Relaxed structures: Fm-3m NaCl(100) on I-42d AgGaS2(110)

8 cells of NaCl(100) on 3 of AgGaS2(110), with [01-1] along [1-10]; the film is strained by +3.3% and −1.5% in the plane and −0.2% along its normal. The learned potential PET-MAD placed the film on the substrate, for up to three pairs of terminations. DFT then relaxed up to 6 Å on each side of the interface, with the rest of the substrate held and the rest of the film rigid, and the same atoms of each slab alone.

The interface (33 Ag, 56 Cl, 33 Ga, 56 Na and 66 S atoms), relaxed in r2SCAN+rVV10:
244
Lattice="5.0131 6.375 0 -14.6668 6.375 0 0 0 53.76" pbc="T T F"
S -10.27 5.71 6.715
S -3.71 5.71 6.715
S 2.85 5.71 6.715
S 0.042 2.32 7.369
S -8.064 8.695 7.369
S -1.504 8.695 7.369
Ag -4.293 3.533 7.688
Ag 2.267 3.533 7.688
Ga -8.569 6.538 7.743
Ga -2.009 6.538 7.743
Ga 4.551 6.538 7.743
Ag -5.84 9.908 7.688
Ag -11.163 6.259 9.02
Ag -4.603 6.259 9.02
Ag 1.957 6.259 9.02
S -7.124 5.521 9.133
S -0.564 5.521 9.133
S -8.671 11.896 9.133
Ga -7.351 3.246 9.258
Ga -0.791 3.246 9.258
Ga -8.898 9.621 9.258
S -2.923 2.438 9.479
S -11.03 8.813 9.479
S -4.47 8.813 9.479
S 0.32 2.533 11.143
S -7.787 8.908 11.143
S -1.227 8.908 11.143
Ag -0.023 0.018 11.319
Ga -4.063 3.181 11.303
Ga 2.497 3.181 11.303
Ag -8.129 6.393 11.319
Ag -1.569 6.393 11.319
Ga -5.61 9.556 11.303
S -10.494 5.462 11.415
S -3.934 5.462 11.415
S 2.626 5.462 11.415
S -3.135 2.27 13.171
S -11.242 8.645 13.171
S -4.682 8.645 13.171
Ag -7.333 3.188 13.325
Ag -0.773 3.188 13.325
Ga -11.387 6.375 13.325
Ga -4.827 6.375 13.325
Ga 1.733 6.375 13.325
Ag -8.88 9.563 13.325
S -6.999 5.699 13.478
S -0.439 5.699 13.478
S -8.545 12.074 13.478
S -10.279 5.699 15.198
S -3.719 5.699 15.198
S 2.841 5.699 15.198
Ga 0 0 15.352
Ag -4.053 3.188 15.352
Ag 2.507 3.188 15.352
Ga -8.107 6.375 15.352
Ga -1.547 6.375 15.352
Ag -5.6 9.562 15.352
S 0.145 2.27 15.506
S -7.962 8.645 15.506
S -1.402 8.645 15.506
S -7.188 5.457 17.226
S -0.629 5.457 17.226
S -8.735 11.832 17.226
Ga -7.333 3.188 17.38
Ga -0.773 3.188 17.38
Ag -11.387 6.375 17.38
Ag -4.827 6.375 17.38
Ag 1.733 6.375 17.38
Ga -8.88 9.563 17.38
S -2.945 2.511 17.533
S -11.052 8.886 17.533
S -4.492 8.886 17.533
S 0.335 2.511 19.253
S -7.772 8.886 19.253
S -1.212 8.886 19.253
Ag 0 0 19.407
Ga -4.053 3.188 19.407
Ga 2.507 3.188 19.407
Ag -8.107 6.375 19.407
Ag -1.547 6.375 19.407
Ga -5.6 9.562 19.407
S -10.468 5.457 19.561
S -3.908 5.457 19.561
S 2.651 5.457 19.561
S -3.135 2.27 21.281
S -11.242 8.645 21.281
S -4.682 8.645 21.281
Ag -7.333 3.188 21.434
Ag -0.773 3.188 21.434
Ga -11.387 6.375 21.434
Ga -4.827 6.375 21.434
Ga 1.733 6.375 21.434
Ag -8.88 9.563 21.434
S -6.999 5.699 21.588
S -0.439 5.699 21.588
S -8.545 12.074 21.588
S -10.233 5.628 23.257
S -3.734 5.701 23.335
S 2.845 5.683 23.29
Ag -4.119 3.174 23.437
Ag 2.448 3.171 23.444
Ga -8.095 6.384 23.456
Ga -1.55 6.357 23.457
Ga 5.008 6.374 23.451
Ag -5.591 9.485 23.535
S 0.096 2.267 23.638
S -7.986 8.645 23.622
S -1.467 8.636 23.66
S -0.556 5.445 25.297
S -7.146 5.452 25.32
S -8.692 11.834 25.281
Ag -11.31 6.378 25.355
Ga -0.77 3.185 25.546
Ag 1.88 6.249 25.535
Ga -8.953 9.586 25.475
Ga -2.432 9.569 25.519
S -2.959 2.463 25.632
Ag -4.704 6.256 25.647
S -11.107 8.899 25.643
S -4.575 8.839 25.801
Ga -4.306 3.618 26.969
Ag -8.528 6.474 27.142
Ag -1.841 6.628 27.067
Ag 4.75 6.47 27.224
S 0.311 2.541 27.443
Ga 2.432 3.408 27.401
S -7.915 8.919 27.38
S -1.286 9.05 27.441
Ga -5.853 9.863 27.415
S -10.758 5.643 27.672
S 2.557 5.553 27.809
S -3.86 5.512 27.913
Cl -11.404 8.842 29.543
Cl -5.452 9.25 29.748
Na -8.524 9.177 30.108
Na -7.753 3.547 30.242
Na 0.469 2.028 30.301
Na -11.002 6.033 30.294
Cl -8.147 6.363 30.32
Na -5.308 6.519 30.274
Cl -8.754 11.955 30.312
Cl -2.193 1.678 30.45
Na -2.399 4.428 30.405
Na 3.081 5.324 30.441
Cl 0.33 4.764 30.54
Cl -2.574 7.2 30.529
Na 0.137 7.493 30.466
Cl -5.128 3.845 30.626
Cl -8.49 9.16 32.999
Cl 0.696 1.97 33.134
Cl -8.007 3.599 33.146
Cl -10.979 5.983 33.055
Na -8.169 6.358 33.072
Cl -5.441 6.808 33.139
Na -8.756 11.957 33.075
Na -2.143 1.629 33.155
Na -5.173 3.962 33.236
Cl -2.406 4.391 33.238
Na 0.342 4.779 33.194
Cl 3.17 5.137 33.169
Na -2.642 7.175 33.187
Na -11.257 8.772 33.206
Na -5.698 9.536 33.157
Cl 0.129 7.548 33.258
Cl -2.13 1.591 35.939
Na 0.644 1.989 35.939
Na -7.943 3.583 35.939
Cl -5.17 3.981 35.939
Na -2.396 4.38 35.939
Cl 0.377 4.778 35.939
Na 3.15 5.177 35.939
Na -10.983 5.973 35.939
Cl -8.21 6.372 35.939
Na -5.436 6.77 35.939
Cl -2.663 7.169 35.939
Na 0.11 7.567 35.939
Cl -11.25 8.762 35.939
Na -8.477 9.161 35.939
Cl -5.703 9.559 35.939
Cl -8.743 11.95 35.939
Na -2.13 1.591 38.71
Cl 0.644 1.989 38.71
Cl -7.943 3.583 38.71
Na -5.17 3.981 38.71
Cl -2.396 4.38 38.71
Na 0.377 4.778 38.71
Cl 3.15 5.177 38.71
Cl -10.983 5.973 38.71
Na -8.21 6.372 38.71
Cl -5.436 6.77 38.71
Na -2.663 7.169 38.71
Cl 0.11 7.567 38.71
Na -11.25 8.762 38.71
Cl -8.477 9.161 38.71
Na -5.703 9.559 38.71
Na -8.743 11.95 38.71
Cl -2.13 1.591 41.482
Na 0.644 1.989 41.482
Na -7.943 3.583 41.482
Cl -5.17 3.981 41.482
Na -2.396 4.38 41.482
Cl 0.377 4.778 41.482
Na 3.15 5.177 41.482
Na -10.983 5.973 41.482
Cl -8.21 6.372 41.482
Na -5.436 6.77 41.482
Cl -2.663 7.169 41.482
Na 0.11 7.567 41.482
Cl -11.25 8.762 41.482
Na -8.477 9.161 41.482
Cl -5.703 9.559 41.482
Cl -8.743 11.95 41.482
Cl 0.645 1.99 44.24
Cl -7.941 3.584 44.24
Cl -2.395 4.381 44.24
Cl 3.152 5.178 44.24
Cl -10.981 5.975 44.24
Cl -5.435 6.771 44.24
Cl 0.112 7.568 44.24
Cl -8.475 9.162 44.24
Na -2.118 1.598 44.271
Na -5.158 3.989 44.271
Na 0.389 4.786 44.271
Na -8.198 6.38 44.271
Na -2.652 7.176 44.271
Na -11.238 8.77 44.271
Na -5.692 9.567 44.271
Na -8.732 11.958 44.271
Na 0.647 1.992 46.97
Na -7.94 3.586 46.97
Na -2.393 4.382 46.97
Na 3.153 5.179 46.97
Na -10.98 5.976 46.97
Na -5.433 6.773 46.97
Na 0.113 7.57 46.97
Na -8.474 9.164 46.97
Cl -2.127 1.591 47.074
Cl -5.168 3.982 47.074
Cl 0.379 4.779 47.074
Cl -8.208 6.373 47.074
Cl -2.661 7.17 47.074
Cl -11.248 8.763 47.074
Cl -5.701 9.56 47.074
Cl -8.741 11.951 47.074

The strained slab of Fm-3m NaCl(100) alone (56 Cl and 56 Na atoms), relaxed in r2SCAN+rVV10:
112
Lattice="5.0131 6.375 0 -14.6668 6.375 0 0 0 30.24" pbc="T T F"
Cl -2.133 1.594 6.762
Cl -5.172 3.986 6.763
Cl 0.374 4.782 6.763
Cl -8.212 6.375 6.762
Cl -2.665 7.173 6.762
Cl -11.251 8.769 6.757
Cl -5.706 9.563 6.762
Cl -8.744 11.957 6.759
Na 0.641 1.993 6.863
Na -7.945 3.59 6.867
Na -2.395 4.384 6.865
Na 3.15 5.18 6.867
Na -10.984 5.98 6.862
Na -5.435 6.776 6.868
Na 0.108 7.572 6.865
Na -8.479 9.167 6.866
Na -2.133 1.596 9.555
Cl 0.642 1.993 9.588
Cl -7.947 3.586 9.59
Na -5.173 3.985 9.555
Cl -2.401 4.383 9.591
Na 0.374 4.785 9.554
Cl 3.145 5.179 9.592
Cl -10.986 5.975 9.589
Na -8.211 6.375 9.554
Cl -5.44 6.777 9.591
Na -2.664 7.173 9.552
Cl 0.106 7.571 9.59
Na -11.26 8.761 9.559
Cl -8.484 9.164 9.589
Na -5.708 9.566 9.555
Na -8.75 11.953 9.552
Cl -2.136 1.593 12.349
Na 0.638 1.992 12.349
Na -7.949 3.585 12.349
Cl -5.176 3.984 12.349
Na -2.402 4.382 12.349
Cl 0.371 4.781 12.349
Na 3.144 5.179 12.349
Na -10.989 5.976 12.349
Cl -8.216 6.375 12.349
Na -5.443 6.773 12.349
Cl -2.669 7.171 12.349
Na 0.104 7.57 12.349
Cl -11.256 8.765 12.349
Na -8.483 9.164 12.349
Cl -5.709 9.562 12.349
Cl -8.749 11.953 12.349
Na -2.136 1.593 15.12
Cl 0.638 1.992 15.12
Cl -7.949 3.585 15.12
Na -5.176 3.984 15.12
Cl -2.402 4.382 15.12
Na 0.371 4.781 15.12
Cl 3.144 5.179 15.12
Cl -10.989 5.976 15.12
Na -8.216 6.375 15.12
Cl -5.443 6.773 15.12
Na -2.669 7.171 15.12
Cl 0.104 7.57 15.12
Na -11.256 8.765 15.12
Cl -8.483 9.164 15.12
Na -5.709 9.562 15.12
Na -8.749 11.953 15.12
Cl -2.136 1.593 17.891
Na 0.638 1.992 17.891
Na -7.949 3.585 17.891
Cl -5.176 3.984 17.891
Na -2.402 4.382 17.891
Cl 0.371 4.781 17.891
Na 3.144 5.179 17.891
Na -10.989 5.976 17.891
Cl -8.216 6.375 17.891
Na -5.443 6.773 17.891
Cl -2.669 7.171 17.891
Na 0.104 7.57 17.891
Cl -11.256 8.765 17.891
Na -8.483 9.164 17.891
Cl -5.709 9.562 17.891
Cl -8.749 11.953 17.891
Na -2.124 1.601 20.68
Cl 0.639 1.993 20.65
Cl -7.947 3.587 20.65
Na -5.164 3.992 20.68
Cl -2.401 4.383 20.65
Na 0.383 4.789 20.68
Cl 3.146 5.18 20.65
Cl -10.987 5.977 20.65
Na -8.204 6.382 20.68
Cl -5.441 6.774 20.65
Na -2.658 7.179 20.68
Cl 0.106 7.571 20.65
Na -11.244 8.773 20.68
Cl -8.481 9.165 20.65
Na -5.698 9.57 20.68
Na -8.738 11.96 20.68
Na 0.641 1.994 23.38
Na -7.946 3.588 23.38
Na -2.399 4.385 23.38
Na 3.147 5.182 23.38
Na -10.986 5.979 23.38
Na -5.439 6.776 23.38
Na 0.107 7.573 23.38
Na -8.48 9.166 23.38
Cl -2.133 1.594 23.483
Cl -5.174 3.985 23.483
Cl 0.373 4.782 23.483
Cl -8.214 6.375 23.483
Cl -2.667 7.172 23.483
Cl -11.254 8.766 23.483
Cl -5.707 9.563 23.483
Cl -8.747 11.953 23.483
